Relaxed surfaces of RhPtGe2 (Pmn21)

Miller indices refer to the conventional cell with roughly a = 3.5 Å, b = 5.7 Å, c = 6.3 Å. A slab's termination, or an adsorbate's site, needn't be the most stable one. Unless it was free, the lattice is the bulk crystal's, which may come from another functional.

A (101) slab (12 Ge, 6 Pt and 6 Rh atoms), relaxed in RPBE with the first 14 atoms held:
24
Lattice="5.6304 0 0 0 7.3304 0 0 0 22.8422" pbc="T T F"
Ge 0.393 1.269 6.102
Ge 5.237 4.934 6.102
Pt 1.472 3.435 6.911
Pt 4.158 7.1 6.911
Rh 4.311 2.845 7.142
Rh 1.319 6.51 7.142
Ge 2.479 1.297 7.995
Ge 3.151 4.962 7.995
Ge 0.331 3.13 9.11
Ge 5.299 6.795 9.11
Pt 4.211 1.594 10.005
Pt 1.42 5.26 10.005
Rh 1.411 1.043 10.326
Rh 4.22 4.708 10.326
Ge 2.498 3.142 11.193
Ge 3.133 6.807 11.193
Ge 5.294 1.283 12.367
Ge 0.337 4.949 12.367
Pt 4.193 3.416 13.215
Pt 1.437 7.081 13.215
Rh 1.414 2.819 13.349
Rh 4.217 6.485 13.349
Ge 3.207 1.283 14.232
Ge 2.424 4.948 14.232

A (101) slab with C added as an adsorbate (1 C, 12 Ge, 6 Pt and 6 Rh atoms), relaxed in RPBE with the first 14 atoms held:
25
Lattice="5.6304 0 0 0 7.3304 0 0 0 22.8422" pbc="T T F"
Ge 3.209 1.307 6.096
Ge 2.422 4.972 6.096
Rh 1.404 2.839 6.952
Rh 4.227 6.505 6.952
Pt 4.187 3.436 7.118
Pt 1.443 7.101 7.118
Ge 5.301 1.304 7.97
Ge 0.33 4.97 7.97
Ge 2.457 3.153 9.11
Ge 3.173 6.819 9.11
Rh 1.411 1.043 10.016
Rh 4.22 4.708 10.016
Pt 4.211 1.594 10.337
Pt 1.42 5.26 10.337
Ge 0.287 3.152 11.209
Ge 5.364 6.823 11.234
Ge 2.412 1.313 12.281
Ge 3.2 5.047 12.339
Rh 1.392 6.528 13.216
Rh 4.358 2.791 13.276
Pt 1.547 3.483 13.369
Pt 4.224 7.203 13.472
Ge 5.318 4.973 14.237
C 5.181 1.409 14.273
Ge 1.422 1.246 14.909

A (101) slab with C added as an adsorbate (1 C, 12 Ge, 6 Pt and 6 Rh atoms), relaxed in RPBE with the first 14 atoms held:
25
Lattice="5.6304 0 0 0 7.3304 0 0 0 22.8422" pbc="T T F"
Ge 0.393 1.269 6.102
Ge 5.237 4.934 6.102
Pt 1.472 3.435 6.911
Pt 4.158 7.1 6.911
Rh 4.311 2.845 7.142
Rh 1.319 6.51 7.142
Ge 2.479 1.297 7.995
Ge 3.151 4.962 7.995
Ge 0.331 3.13 9.11
Ge 5.299 6.795 9.11
Pt 4.211 1.594 10.005
Pt 1.42 5.26 10.005
Rh 1.411 1.043 10.326
Rh 4.22 4.708 10.326
Ge 2.511 3.137 11.213
Ge 3.123 6.798 11.212
Ge 5.263 1.284 12.298
Ge 0.366 4.993 12.364
Pt 4.273 3.431 13.221
Rh 4.28 6.495 13.345
Pt 1.492 7.169 13.308
Rh 1.464 2.748 13.429
C 2.456 1.311 14.211
Ge 2.483 4.947 14.238
Ge 4.283 1.343 14.947

A (101) slab (12 Ge, 6 Pt and 6 Rh atoms), relaxed in RPBE with the first 14 atoms held:
24
Lattice="5.6304 0 0 0 7.3304 0 0 0 22.8422" pbc="T T F"
Ge 3.209 1.307 6.096
Ge 2.422 4.972 6.096
Rh 1.404 2.839 6.952
Rh 4.227 6.505 6.952
Pt 4.187 3.436 7.118
Pt 1.443 7.101 7.118
Ge 5.301 1.304 7.97
Ge 0.33 4.97 7.97
Ge 2.457 3.153 9.11
Ge 3.173 6.819 9.11
Rh 1.411 1.043 10.016
Rh 4.22 4.708 10.016
Pt 4.211 1.594 10.337
Pt 1.42 5.26 10.337
Ge 0.296 3.14 11.193
Ge 5.335 6.806 11.191
Ge 2.47 1.313 12.342
Ge 3.155 4.978 12.341
Rh 4.304 2.863 13.189
Rh 1.322 6.526 13.192
Pt 1.461 3.448 13.393
Pt 4.165 7.113 13.389
Ge 0.382 1.286 14.22
Ge 5.242 4.952 14.222

A (101) slab with CH3 added as an adsorbate (1 C, 12 Ge, 3 H, 6 Pt and 6 Rh atoms), relaxed in RPBE with the first 14 atoms held:
28
Lattice="5.6304 0 0 0 7.3304 0 0 0 22.8422" pbc="T T F"
Ge 0.393 1.269 6.102
Ge 5.237 4.934 6.102
Pt 1.472 3.435 6.911
Pt 4.158 7.1 6.911
Rh 4.311 2.845 7.142
Rh 1.319 6.51 7.142
Ge 2.479 1.297 7.995
Ge 3.151 4.962 7.995
Ge 0.331 3.13 9.11
Ge 5.299 6.795 9.11
Pt 4.211 1.594 10.005
Pt 1.42 5.26 10.005
Rh 1.411 1.043 10.326
Rh 4.22 4.708 10.326
Ge 2.5 3.141 11.171
Ge 3.132 6.81 11.168
Ge 5.29 1.256 12.404
Ge 0.358 4.94 12.371
Pt 4.198 3.39 13.18
Pt 1.457 7.082 13.244
Rh 1.418 2.804 13.321
Rh 4.226 6.455 13.286
Ge 2.438 4.929 14.174
Ge 3.2 1.276 14.286
C 3.598 1.253 16.251
H 4.685 1.218 16.401
H 3.133 0.368 16.704
H 3.193 2.166 16.706

A (101) slab with CH3 added as an adsorbate (1 C, 12 Ge, 3 H, 6 Pt and 6 Rh atoms), relaxed in RPBE with the first 14 atoms held:
28
Lattice="5.6304 0 0 0 7.3304 0 0 0 22.8422" pbc="T T F"
Ge 3.209 1.307 6.096
Ge 2.422 4.972 6.096
Rh 1.404 2.839 6.952
Rh 4.227 6.505 6.952
Pt 4.187 3.436 7.118
Pt 1.443 7.101 7.118
Ge 5.301 1.304 7.97
Ge 0.33 4.97 7.97
Ge 2.457 3.153 9.11
Ge 3.173 6.819 9.11
Rh 1.411 1.043 10.016
Rh 4.22 4.708 10.016
Pt 4.211 1.594 10.337
Pt 1.42 5.26 10.337
Ge 0.291 3.145 11.18
Ge 5.334 6.807 11.162
Ge 2.445 1.351 12.349
Ge 3.165 4.989 12.381
Rh 4.299 2.865 13.142
Rh 1.308 6.547 13.171
Pt 4.157 7.133 13.33
Pt 1.437 3.489 13.392
Ge 0.362 1.309 14.17
Ge 5.249 4.985 14.296
C 4.849 5.012 16.259
H 3.763 5.043 16.405
H 5.256 4.1 16.714
H 5.311 5.898 16.712
